Relaxed structures: Fm-3m TiN(100) on Pm-3m RuAl(100)

5 cells of TiN(100) on 5 of RuAl(100), with [03-1] along [012]; the film is strained by −0.5% and −0.5% in the plane and +0.4% along its normal. The learned potential PET-MAD placed the film on the substrate, for up to three pairs of terminations. DFT then relaxed up to 6 Å on each side of the interface, with the rest of the substrate held and the rest of the film rigid, and the same atoms of each slab alone.

The interface (20 Al, 30 N, 20 Ru and 30 Ti atoms), relaxed in r2SCAN+rVV10:
100
Lattice="2.9786 5.9573 0 -5.9573 2.9786 0 0 0 36" pbc="T T F"
Al -1.488 1.491 6.537
Al -4.467 4.469 6.537
Al -1.488 4.469 6.537
Al 1.49 4.469 6.537
Al -1.488 7.448 6.537
Ru -2.978 2.977 7.803
Ru 0.001 2.977 7.803
Ru -2.978 5.956 7.803
Ru 0.001 5.956 7.803
Ru -2.978 8.934 7.803
Al -1.488 1.489 9.361
Al -4.467 4.468 9.361
Al -1.488 4.468 9.361
Al 1.491 4.468 9.361
Al -1.488 7.446 9.361
Ru 0 0 10.81
Ru -2.978 2.978 10.81
Ru 0 2.978 10.81
Ru -2.978 5.957 10.81
Ru 0 5.957 10.81
Al -1.504 1.482 12.302
Al -4.474 4.482 12.302
Al -1.489 4.467 12.292
Al 1.496 4.452 12.302
Al -1.475 7.452 12.302
Ru -2.997 3.014 13.783
Ru -0.037 2.959 13.783
Ru 0.017 5.919 13.783
Ru -2.942 5.974 13.783
Ru 2.978 5.956 13.828
Al -1.603 1.59 15.223
Al 1.386 4.354 15.224
Al -4.366 4.579 15.223
Al -1.378 7.342 15.224
Al -1.49 4.466 15.37
Ru 2.978 5.956 16.426
Ru -0.016 2.804 16.808
Ru -3.152 2.991 16.809
Ru 0.171 5.939 16.809
Ru -2.964 6.127 16.809
Ti 2.977 5.952 18.599
N 0.296 2.098 18.848
Ti -1.766 2.394 18.787
N -3.856 2.675 18.848
Ti 0.578 4.189 18.788
Ti -3.561 4.738 18.787
N 0.874 6.251 18.848
Ti -1.217 6.532 18.788
N -3.279 6.828 18.848
N -1.492 4.463 19.073
N 2.976 5.952 20.913
Ti 0.293 2.071 20.982
N -1.793 2.372 20.951
Ti -3.883 2.679 20.982
N 0.6 4.162 20.951
Ti -1.492 4.463 21.008
N -3.583 4.764 20.951
Ti 0.9 6.248 20.982
N -1.191 6.554 20.951
Ti -3.276 6.855 20.982
N 0.295 2.08 23.095
Ti -1.788 2.373 23.093
N -3.874 2.677 23.095
Ti 0.598 4.167 23.093
N -1.492 4.463 23.137
Ti -3.582 4.76 23.093
Ti 2.977 5.952 23.082
N 0.891 6.249 23.095
Ti -1.195 6.553 23.093
N -3.278 6.846 23.095
Ti 0.296 2.081 25.233
N -1.788 2.379 25.203
Ti -3.875 2.677 25.233
N 0.595 4.166 25.203
Ti -1.492 4.464 25.233
N -3.575 4.761 25.203
Ti 0.891 6.251 25.233
N -1.192 6.549 25.203
Ti -3.279 6.847 25.233
N -2.979 8.932 25.203
N 0.297 2.079 27.337
Ti -1.79 2.377 27.317
N -3.873 2.675 27.337
Ti 0.593 4.164 27.317
N -1.49 4.462 27.337
Ti -3.577 4.76 27.317
Ti 2.976 5.951 27.317
N 0.893 6.249 27.337
Ti -1.194 6.547 27.317
N -3.277 6.845 27.337
Ti 0.298 2.078 29.322
Ti -3.873 2.674 29.322
Ti -1.49 4.461 29.322
Ti 0.893 6.249 29.322
Ti -3.277 6.844 29.322
N -1.786 2.379 29.51
N 0.597 4.166 29.51
N -3.574 4.762 29.51
N -1.191 6.549 29.51
N -2.978 8.932 29.51

The strained slab of Fm-3m TiN(100) alone (30 N and 30 Ti atoms), relaxed in r2SCAN+rVV10:
60
Lattice="2.9786 5.9573 0 -5.9573 2.9786 0 0 0 24" pbc="T T F"
N 0.295 2.078 6.661
N -3.875 2.674 6.661
N -1.492 4.461 6.661
N 0.89 6.248 6.661
N -3.28 6.844 6.661
Ti -1.79 2.376 6.84
Ti 0.593 4.163 6.84
Ti -3.577 4.759 6.84
Ti 2.975 5.95 6.84
Ti -1.195 6.546 6.84
N -1.79 2.376 8.815
N 0.593 4.163 8.815
N -3.577 4.759 8.815
N 2.976 5.951 8.815
N -1.195 6.546 8.815
Ti 0.295 2.079 8.852
Ti -3.875 2.674 8.852
Ti -1.492 4.462 8.853
Ti 0.891 6.249 8.852
Ti -3.28 6.845 8.852
Ti -1.79 2.376 10.906
Ti 0.593 4.164 10.906
Ti -3.577 4.759 10.906
Ti 2.976 5.951 10.906
Ti -1.194 6.546 10.906
N 0.295 2.079 10.969
N -3.875 2.674 10.969
N -1.492 4.462 10.97
N 0.891 6.249 10.969
N -3.279 6.844 10.969
N -1.789 2.377 13.045
N 0.594 4.164 13.045
N -3.576 4.76 13.045
N -1.193 6.547 13.045
N -2.98 8.93 13.045
Ti 0.294 2.079 13.076
Ti -3.876 2.675 13.076
Ti -1.493 4.462 13.076
Ti 0.89 6.249 13.076
Ti -3.28 6.845 13.076
N 0.296 2.077 15.179
Ti -1.791 2.375 15.159
N -3.874 2.673 15.179
Ti 0.592 4.162 15.159
N -1.492 4.46 15.179
Ti -3.578 4.758 15.159
Ti 2.975 5.949 15.159
N 0.891 6.247 15.179
Ti -1.195 6.545 15.159
N -3.279 6.843 15.179
Ti 0.296 2.076 17.165
Ti -3.874 2.672 17.165
Ti -1.491 4.459 17.165
Ti 0.892 6.247 17.165
Ti -3.278 6.842 17.165
N -1.788 2.377 17.352
N 0.595 4.164 17.352
N -3.575 4.76 17.352
N -1.192 6.547 17.352
N -2.979 8.93 17.352
